Ba3BeN2S (P4/mmm)

This crystal was modelled from Sr3BeN2O (P4/mmm; itself a constructed crystal) by replacing Sr by Ba, then replacing O by S.

The geometry is from HSE06 (our DFT code, 420 eV cutoff) under symmetry constraints. Values from r2SCAN (our DFT code) and the hybrid HISS+SOC (our DFT code) follow a separate relaxation.

Computing times, on virtual CPUs of a shared AMD EPYC server
Method | k-points | One run
HSE06 (our DFT code) | 7×7×3 | 51 s on 2 CPUs
r2SCAN (our DFT code) | 7×7×3 | 24 s on 1 CPU
LAK (VASP) | 7×7×3 | not given
HISS+SOC (our DFT code) | 4×4×2 | 1.9 min on 2 CPUs
One run is the wall time to compute the 7-atom cell from scratch, at fixed geometry with those k-points, plus any analysis of its bands, orbitals and charges, which differs between methods. Semilocal runs correct the energies, forces and stresses of HISS+SOC (our DFT code) for a coarse k-mesh, and a single run's time leaves them out.

A machine-learned potential finds that this structure, once disturbed, distorts and gains at least 71 meV per atom. The formation energy's elemental references include the S8 molecule. HISS is a doubly range-separated hybrid on PBE, with exact exchange only at middle range.

The crystal is tetragonal (P4/mmm). Its primitive cell in POSCAR format:
Ba3BeN2S
1.0
4.2222 0 0
0 4.2222 0
0 0 9.5158
Be N S Ba
1 2 1 3
Direct
0 0 0.5
0 0 0.3364
0 0 0.6636
0.5 0.5 0
0 0 0
0.5 0.5 0.3167
0.5 0.5 0.6833

At 0 K, HSE06 finds it unstable, with imaginary vibration at the zone centre (down to 119i cm⁻¹).

Band gap (eV): HSE06 gives 0.95, r2SCAN gives 0.47, HISS+SOC gives 1.21
Formation energy (eV/atom): HSE06 gives −1.003, r2SCAN gives −1.162
Volume per atom (Å³): HSE06 gives 24.23, r2SCAN gives 24.42, HISS+SOC gives 24.06
Harmonic-mean electron mass (m_e): r2SCAN gives 0.465, HISS+SOC gives 0.447
Harmonic-mean hole mass (m_e): r2SCAN gives 0.79, HISS+SOC gives 0.76
Highest TO phonon at Γ (cm⁻¹): HSE06 gives 1158, r2SCAN gives 1147

In HSE06 the gap is nearly direct. All-electron PBEsol in the program FLEUR disagrees on the band gap, giving 0.14 eV. The cohesive energies that follow leave out zero-point motion and spin-orbit coupling. Auxiliary-field quantum Monte Carlo (AFQMC, in our DFT code with VASP) gives a cohesive energy of 4.26 ± 0.08 eV/atom at the HSE06 geometry, while PBEsol gives 4.52, r2SCAN gives 4.36, Hartree-Fock gives 2.44 and the RPA on Hartree-Fock's orbitals gives 3.94.